Relaxed surfaces of Ca3PtZn2 (Pnma)

Miller indices refer to the conventional cell with roughly a = 12.1 Å, b = 4.3 Å, c = 12.1 Å. A slab's termination, or an adsorbate's site, needn't be the most stable one. Unless it was free, the lattice is the bulk crystal's, which may come from another functional.

A (101) slab (24 Ca, 8 Pt and 16 Zn atoms), relaxed in r2SCAN:
48
Lattice="4.2854 0 0 0 17.021 0 0 0 31.7718" pbc="T T F"
Ca 1.071 11.952 7.661
Ca 3.214 15.424 8.129
Ca 1.071 7.973 9.033
Zn 3.214 1.334 9.256
Zn 3.214 10.239 9.28
Pt 3.214 12.805 9.435
Zn 1.071 14.162 9.84
Ca 1.071 3.674 10.072
Zn 3.214 6.058 10.166
Ca 1.071 0.037 11.139
Ca 1.071 11.347 11.204
Pt 1.071 6.348 11.496
Pt 3.214 2.099 11.621
Ca 3.214 14.13 12.197
Ca 3.214 8.354 12.265
Zn 1.071 2.467 12.989
Ca 3.214 4.763 12.975
Zn 3.214 11.313 13.502
Pt 1.071 12.699 13.866
Zn 1.071 6.822 14.056
Zn 1.071 15.236 14.242
Ca 3.214 0.636 14.37
Ca 1.071 10.024 15.333
Ca 3.214 13.372 15.799
Ca 1.071 3.649 15.973
Ca 3.214 6.997 16.438
Ca 1.071 16.385 17.402
Zn 3.214 1.785 17.53
Zn 3.214 10.199 17.715
Pt 3.214 4.322 17.906
Zn 1.071 5.708 18.269
Ca 1.071 12.258 18.797
Zn 3.214 14.554 18.783
Ca 1.071 8.667 19.507
Ca 1.071 2.891 19.574
Pt 1.071 14.922 20.151
Pt 3.214 10.673 20.276
Ca 3.214 5.674 20.568
Ca 3.214 16.984 20.633
Zn 1.071 10.963 21.606
Ca 3.214 13.347 21.7
Zn 3.214 2.859 21.932
Pt 1.071 4.216 22.337
Zn 1.071 6.782 22.492
Zn 1.071 15.687 22.515
Ca 3.214 9.048 22.738
Ca 1.071 1.597 23.643
Ca 3.214 5.069 24.111

A (001) slab (12 Ca, 4 Pt and 8 Zn atoms), relaxed in r2SCAN:
24
Lattice="4.2854 0 0 0 12.0128 0 0 0 26.004" pbc="T T F"
Ca 1.071 2.587 7.632
Zn 1.071 5.611 7.683
Pt 3.214 4.48 8.461
Ca 3.214 11.433 8.767
Ca 3.214 7.445 9.249
Zn 3.214 2.379 9.938
Zn 1.071 9.703 10.198
Ca 1.071 4.641 10.578
Pt 1.071 7.506 11.458
Ca 1.071 0.657 11.607
Zn 3.214 6.279 12.147
Ca 3.214 9.358 12.471
Ca 3.214 3.351 13.533
Zn 3.214 0.272 13.857
Ca 1.071 6.664 14.397
Pt 1.071 1.499 14.546
Ca 1.071 10.647 15.426
Zn 1.071 3.697 15.806
Zn 3.214 8.385 16.066
Ca 3.214 1.438 16.756
Ca 3.214 5.427 17.237
Pt 3.214 10.487 17.543
Zn 1.071 11.618 18.321
Ca 1.071 8.594 18.372

A (102) slab (24 Ca, 8 Pt and 16 Zn atoms), relaxed in r2SCAN with the first 24 atoms held:
48
Lattice="4.2854 0 0 0 26.882 0 0 0 28.7455" pbc="T T F"
Zn 3.214 14.697 11.994
Ca 3.214 0.106 12.278
Ca 3.214 6.819 12.292
Zn 3.214 10.186 12.399
Ca 1.071 12.488 12.752
Ca 1.071 3.487 12.899
Zn 1.071 24.679 12.927
Pt 1.071 15.475 13.177
Ca 3.214 17.545 13.208
Pt 1.071 22.133 13.301
Zn 3.214 20.72 13.384
Pt 3.214 4.749 14.54
Zn 1.071 6.162 14.457
Ca 1.071 9.337 14.633
Pt 3.214 11.407 14.664
Zn 3.214 2.203 14.914
Ca 3.214 23.395 14.942
Ca 3.214 14.394 15.089
Zn 1.071 16.696 15.442
Ca 1.071 20.063 15.549
Ca 1.071 26.776 15.563
Zn 1.071 12.185 15.847
Ca 1.071 3.862 16.549
Ca 3.214 6.874 16.681
Ca 1.071 19.34 7.761
Zn 1.071 22.115 8.976
Pt 3.214 20.767 9.198
Zn 3.214 18.297 9.793
Ca 1.071 16.126 10.288
Ca 1.071 20.02 11.222
Ca 3.214 23.051 11.231
Zn 3.214 25.391 17.43
Ca 3.214 17.62 17.501
Ca 3.214 10.765 17.588
Zn 3.214 20.823 17.782
Zn 1.071 8.528 18.134
Ca 1.071 23.185 18.154
Ca 3.214 1.399 18.473
Pt 1.071 26.147 18.634
Zn 3.214 4.596 18.794
Pt 1.071 6.022 18.773
Ca 1.071 20.03 19.923
Pt 3.214 22.113 20.001
Ca 3.214 7.381 20.207
Zn 1.071 0.732 20.637
Ca 3.214 25.109 20.556
Ca 1.071 3.888 20.785
Zn 1.071 22.789 21.176

A (201) slab (24 Ca, 8 Pt and 16 Zn atoms), relaxed in r2SCAN with the first 19 atoms held:
48
Lattice="4.2854 0 0 0 26.9432 0 0 0 25.4594" pbc="T T F"
Ca 3.214 1.07 10.84
Zn 1.071 15.402 10.841
Ca 3.214 23.541 10.816
Ca 3.214 5.459 10.909
Ca 1.071 12.306 11.134
Ca 3.214 9.107 11.295
Zn 3.214 19.855 11.609
Zn 1.071 7.088 12.573
Ca 1.071 17.836 12.886
Ca 3.214 14.637 13.048
Zn 3.214 11.541 13.341
Ca 1.071 21.485 13.273
Ca 1.071 25.873 13.341
Ca 1.071 3.403 13.365
Zn 3.214 23.707 13.991
Pt 1.071 12.722 14.122
Zn 3.214 1.167 14.207
Pt 3.214 19.473 14.153
Ca 1.071 9.717 14.678
Ca 3.214 25.259 7.629
Ca 1.071 1.639 7.715
Ca 1.071 5.303 7.874
Ca 1.071 14.047 8.015
Zn 3.214 22.311 7.993
Ca 1.071 9.718 8.125
Zn 3.214 7.527 8.596
Pt 1.071 23.497 8.739
Pt 3.214 3.344 8.86
Zn 3.214 11.89 8.978
Ca 1.071 20.577 9.418
Ca 3.214 17.207 9.634
Zn 1.071 25.796 9.874
Pt 1.071 7.425 9.979
Pt 3.214 14.262 9.965
Zn 1.071 3.283 10.228
Ca 3.214 6.472 14.862
Zn 1.071 14.994 15.251
Pt 3.214 3.455 15.412
Pt 1.071 23.604 15.437
Zn 1.071 19.361 15.538
Ca 3.214 17.189 16.064
Zn 1.071 4.65 16.169
Ca 3.214 12.711 16.176
Ca 3.214 21.57 16.338
Ca 1.071 1.718 16.506
Ca 3.214 25.418 16.467
Zn 3.214 9.371 16.838
Zn 1.071 23.511 17.888
